Relaxed point defects in PZn2GaN4 (Pm)

Each is one defect in a periodic cell, named by the atoms that it adds and removes. Nearby atoms may have rearranged, and its site needn't be the most stable one. Unless it was free, the lattice is the bulk crystal's, which may come from another functional.

Cu in place of one Ga atom (CuGa7N32P8Zn16, charge -2), loosely relaxed in r2SCAN:
64
Lattice="7.3714 -6.2648 0.1745 -7.3714 -6.2648 -0.1745 0.52 -6.2648 -7.3747" pbc="T T T"
Zn -3.56 -12.54 -7.053
P 3.914 -15.65 -7.025
P 3.939 -9.424 -6.998
Zn 3.789 -12.486 -6.918
N -5.509 -12.519 -6.592
N 2.418 -15.66 -6.423
N 1.841 -12.545 -6.424
N 2.428 -9.393 -6.397
N -2.316 -9.385 -6.065
Zn -1.137 -14.083 -5.822
Zn -1.147 -10.984 -5.837
N 5.044 -9.377 -5.819
Zn -1.138 -7.803 -5.837
Zn 6.22 -10.967 -5.665
N -2.347 -12.549 -5.468
N 4.987 -12.532 -5.268
Zn -5.432 -10.939 -5.342
Zn 1.924 -14.122 -5.221
Zn 1.925 -10.949 -5.238
Zn 1.935 -7.847 -5.22
N 0.143 -14.293 -4.313
N 0.15 -10.742 -4.304
N 0.147 -8.033 -4.304
N 0.123 -4.461 -4.316
Zn -3.069 -9.424 -4.175
P -3.147 -12.495 -4.051
N -4.02 -11.154 -3.951
Zn 4.305 -9.378 -3.986
P -3.149 -6.272 -4.025
N -4.074 -7.632 -3.872
N 3.287 -11.177 -3.7
N 3.298 -7.608 -3.702
Zn -0.09 -12.528 -3.408
P -0.007 -9.387 -3.427
Zn -0.055 -6.225 -3.387
P -0.006 -3.112 -3.41
N -2.044 -12.524 -2.751
N -1.531 -9.392 -2.699
N -2.069 -6.267 -2.734
N 5.806 -9.391 -2.531
Ga -5.1 -7.881 -2.253
N 1.176 -9.393 -2.228
N 1.097 -3.077 -2.214
Ga 2.274 -10.97 -2.081
Ga 2.269 -7.757 -2.082
Cu 2.335 -4.722 -2.026
N 1.165 -12.528 -1.735
N 1.066 -6.337 -1.729
Ga -2.029 -10.958 -1.618
Ga -2.007 -7.84 -1.611
Ga -1.996 -4.69 -1.621
Ga 5.376 -7.824 -1.445
N -3.771 -8.049 -0.8
N -3.772 -4.482 -0.818
N 3.601 -8.031 -0.644
P -7.063 -6.264 -0.454
N 3.688 -4.495 -0.536
N -0.646 -11.179 -0.253
Zn 0.359 -9.396 -0.301
P 0.289 -6.295 -0.3
Zn 0.424 -3.202 -0.34
N -0.693 -7.645 -0.215
N -0.68 -4.937 -0.235
N -0.652 -1.346 -0.241

Cu in place of one Ga atom (CuGa7N32P8Zn16, atomic moments summing to 1.7 μB), loosely relaxed in r2SCAN:
64
Lattice="7.3714 -6.2648 0.1745 -7.3714 -6.2648 -0.1745 0.52 -6.2648 -7.3747" pbc="T T T"
P -3.459 -9.4 -7.184
Zn -3.569 -12.536 -7.069
P 3.916 -9.406 -7.03
Zn 3.808 -12.524 -6.894
N -5.507 -12.525 -6.584
N 2.417 -15.669 -6.398
N 1.859 -12.53 -6.426
N 2.421 -9.404 -6.419
N -2.321 -9.399 -6.039
N 5.049 -9.383 -5.876
Zn -1.13 -14.078 -5.846
Zn -1.131 -10.978 -5.832
Zn -1.137 -7.811 -5.826
Zn 6.227 -10.985 -5.664
N -2.375 -12.53 -5.454
Zn -5.451 -10.941 -5.355
N 4.994 -12.529 -5.271
Zn 1.927 -14.112 -5.219
Zn 1.928 -10.945 -5.224
Zn 1.927 -7.857 -5.223
N 0.135 -14.287 -4.32
N 0.153 -10.745 -4.298
N 0.152 -8.031 -4.29
N 0.127 -4.463 -4.314
Zn -3.054 -9.395 -4.175
P -3.128 -12.549 -4.018
Zn 4.312 -9.405 -4.012
P -3.146 -6.266 -4.026
N -4.042 -11.182 -3.88
N -4.077 -7.626 -3.871
N 3.291 -11.172 -3.698
N 3.297 -7.628 -3.695
Zn -0.084 -12.523 -3.407
P -0.008 -9.39 -3.422
Zn -0.078 -6.232 -3.407
P 7.341 -9.375 -3.253
N -2.048 -12.539 -2.735
N -1.537 -9.399 -2.699
N -2.06 -6.261 -2.739
N 5.803 -9.391 -2.536
Ga -5.113 -7.839 -2.262
N 1.166 -9.393 -2.21
N 1.103 -3.087 -2.23
Ga 2.277 -10.967 -2.076
Ga 2.281 -7.81 -2.071
Cu 2.295 -4.676 -2.059
N 1.154 -12.524 -1.729
N 1.134 -6.28 -1.736
Ga -1.99 -10.966 -1.619
Ga -2.007 -7.835 -1.63
Ga -2.003 -4.69 -1.621
Ga 5.374 -7.84 -1.431
N -3.774 -8.051 -0.824
N -3.771 -4.489 -0.806
N 3.601 -8.044 -0.628
N 3.659 -4.512 -0.592
P -7.065 -6.265 -0.443
Zn 0.369 -9.402 -0.288
N -0.659 -7.616 -0.257
P 0.298 -6.258 -0.28
Zn 0.385 -3.154 -0.324
N -0.65 -11.181 -0.239
N -0.669 -4.916 -0.241
N -0.654 -1.352 -0.233

Cu in place of one Ga atom (CuGa7N32P8Zn16, charge -1, atomic moments summing to 0.9 μB), loosely relaxed in r2SCAN:
64
Lattice="7.3714 -6.2648 0.1745 -7.3714 -6.2648 -0.1745 0.52 -6.2648 -7.3747" pbc="T T T"
P -3.457 -9.393 -7.191
Zn -3.565 -12.536 -7.062
P 3.93 -9.409 -7.022
Zn 3.799 -12.501 -6.909
N -5.507 -12.52 -6.583
N 2.421 -15.669 -6.406
N 1.85 -12.54 -6.433
N 2.427 -9.403 -6.421
N -2.314 -9.392 -6.055
N 5.043 -9.388 -5.855
Zn -1.144 -14.081 -5.829
Zn -1.138 -10.982 -5.837
Zn -1.136 -7.805 -5.831
Zn 6.228 -10.974 -5.66
N -2.374 -12.53 -5.453
N 4.99 -12.528 -5.273
Zn -5.435 -10.94 -5.338
Zn 1.922 -14.116 -5.224
Zn 1.926 -10.95 -5.237
Zn 1.937 -7.856 -5.223
N 0.136 -14.291 -4.315
N 0.153 -10.747 -4.302
N 0.155 -8.038 -4.303
N 0.13 -4.464 -4.308
Zn -3.05 -9.398 -4.18
P -3.133 -12.521 -4.022
Zn 4.308 -9.39 -4.003
P -3.15 -6.267 -4.029
N -4.015 -11.148 -3.878
N -4.077 -7.627 -3.875
N 3.288 -11.171 -3.701
N 3.296 -7.612 -3.689
Zn -0.082 -12.527 -3.408
P -0.005 -9.391 -3.426
Zn -0.072 -6.239 -3.396
P 7.354 -9.375 -3.24
N -2.042 -12.534 -2.737
N -1.53 -9.392 -2.702
N -2.068 -6.266 -2.74
N 5.804 -9.391 -2.532
Ga -5.11 -7.852 -2.262
N 1.169 -9.399 -2.218
N 1.103 -3.079 -2.219
Ga 2.277 -10.968 -2.079
Ga 2.262 -7.79 -2.071
Cu 2.318 -4.707 -2.053
N 1.161 -12.522 -1.729
N 1.084 -6.325 -1.735
Ga -1.991 -10.958 -1.621
Ga -2.005 -7.837 -1.618
Ga -1.999 -4.693 -1.622
Ga 5.374 -7.833 -1.434
N -3.776 -8.045 -0.818
N -3.77 -4.486 -0.813
N 3.599 -8.038 -0.635
N 3.672 -4.493 -0.603
P -7.062 -6.263 -0.445
Zn 0.363 -9.396 -0.287
P 0.289 -6.288 -0.298
Zn 0.392 -3.174 -0.33
N -0.647 -11.179 -0.241
N -0.691 -7.635 -0.221
N -0.675 -4.931 -0.24
N -0.65 -1.349 -0.236

Cu in place of one Ga atom (CuGa7N32P8Zn16, charge +2), loosely relaxed in r2SCAN:
64
Lattice="7.3714 -6.2648 0.1745 -7.3714 -6.2648 -0.1745 0.52 -6.2648 -7.3747" pbc="T T T"
P -3.414 -9.463 -7.201
Zn -3.458 -12.473 -7.053
P 3.932 -9.198 -6.954
Zn 3.828 -12.898 -6.736
N -5.471 -12.519 -6.591
N 2.45 -15.7 -6.403
N 1.915 -12.525 -6.42
N 2.427 -9.312 -6.411
N -2.296 -9.416 -6.049
Zn -1.082 -14.02 -5.806
Zn -1.08 -10.966 -5.811
N 5.061 -9.293 -5.841
Zn -1.092 -7.859 -5.782
Zn 6.061 -10.97 -5.646
N -2.338 -12.496 -5.44
Zn -5.432 -10.91 -5.348
Zn 1.953 -14.125 -5.192
N 5.045 -12.603 -5.203
Zn 2.003 -10.933 -5.231
Zn 1.989 -7.839 -5.137
N 0.123 -4.477 -4.367
N 0.19 -14.297 -4.296
N 0.228 -10.727 -4.312
N 0.233 -8.017 -4.302
Zn -2.999 -9.409 -4.175
P -3.09 -12.515 -4.017
Zn 4.353 -9.388 -3.959
P -3.109 -6.276 -3.979
N -4.045 -7.633 -3.865
N -4.045 -11.168 -3.85
N 3.338 -11.172 -3.693
N 3.351 -7.615 -3.678
Zn -0.072 -12.497 -3.458
P 0.034 -9.376 -3.44
Zn -0.087 -6.248 -3.425
P 7.359 -9.391 -3.273
N -1.964 -12.559 -2.782
N -1.472 -9.32 -2.759
N -2.024 -6.253 -2.711
N 5.858 -9.394 -2.515
Ga -5.049 -7.876 -2.299
N 1.187 -9.406 -2.19
N 1.165 -3.141 -2.225
Ga 2.326 -10.956 -2.083
Ga 2.316 -7.817 -2.088
Ga 2.265 -4.719 -2.102
N 1.174 -12.536 -1.757
Cu -1.941 -10.879 -1.803
N 1.182 -6.268 -1.735
Ga -1.955 -7.827 -1.625
Ga -1.962 -4.692 -1.609
Ga 5.358 -7.814 -1.471
N -3.758 -7.935 -0.81
N -3.74 -4.547 -0.806
N 3.62 -8.149 -0.666
N 3.562 -4.297 -0.624
P -6.846 -6.559 -0.481
Zn 0.527 -9.142 -0.318
P 0.345 -6.241 -0.27
N 4.433 -5.281 -0.282
Zn 0.406 -3.207 -0.303
N -0.644 -7.576 -0.227
N -0.621 -4.906 -0.231
N -0.662 -1.347 -0.241

Cu in place of one Ga atom (CuGa7N32P8Zn16, charge +1, atomic moments summing to 0.8 μB), loosely relaxed in r2SCAN:
64
Lattice="7.3714 -6.2648 0.1745 -7.3714 -6.2648 -0.1745 0.52 -6.2648 -7.3747" pbc="T T T"
P -3.431 -9.452 -7.196
Zn -3.548 -12.465 -7.044
P 3.914 -9.187 -6.948
Zn 3.83 -12.893 -6.719
N -5.538 -12.496 -6.636
N 2.425 -15.688 -6.435
N 1.923 -12.523 -6.411
N 2.426 -9.328 -6.408
N -2.312 -9.406 -6.039
N 5.066 -9.333 -5.864
Zn -1.093 -14.02 -5.824
Zn -1.099 -10.968 -5.821
Zn -1.085 -7.855 -5.825
Zn 6.152 -10.95 -5.603
N -2.355 -12.505 -5.454
Zn -5.419 -10.935 -5.395
Zn 1.952 -14.15 -5.198
N 5.063 -12.565 -5.218
Zn 1.987 -10.926 -5.222
Zn 1.938 -7.781 -5.192
N 0.179 -14.301 -4.308
N 0.212 -10.722 -4.322
N 0.198 -8.026 -4.302
N 0.162 -4.482 -4.327
Zn -2.952 -9.443 -4.116
P -3.079 -12.524 -4.004
Zn 4.342 -9.378 -3.967
P -3.105 -6.278 -3.983
N -4.039 -11.171 -3.875
N -4.029 -7.642 -3.869
N 3.347 -11.171 -3.702
N 3.325 -7.615 -3.706
Zn -0.073 -12.499 -3.451
P 0.016 -9.382 -3.425
Zn -0.087 -6.267 -3.419
P 7.365 -9.385 -3.265
N -1.975 -12.569 -2.779
N -1.459 -9.395 -2.673
N -2.022 -6.27 -2.709
N 5.855 -9.41 -2.526
Ga -5.072 -7.823 -2.281
N 1.212 -9.398 -2.217
Ga 2.229 -4.715 -2.183
N 1.172 -3.126 -2.226
Ga 2.313 -10.973 -2.096
Ga 2.316 -7.822 -2.095
N 1.18 -12.531 -1.769
N 1.19 -6.266 -1.729
Ga -1.941 -7.864 -1.623
Ga -1.961 -4.702 -1.603
Ga 5.375 -7.82 -1.473
Cu -1.336 -11.038 -1.41
N -3.748 -7.954 -0.81
N -3.744 -4.526 -0.815
N 3.62 -8.124 -0.66
N 3.522 -4.311 -0.666
N 4.376 -5.208 -0.39
P 0.297 -12.544 -0.336
Zn 0.409 -9.308 -0.336
P 0.351 -6.248 -0.264
Zn 0.371 -3.128 -0.299
N -0.659 -1.358 -0.259
N -0.625 -7.586 -0.229
N -0.609 -4.904 -0.233
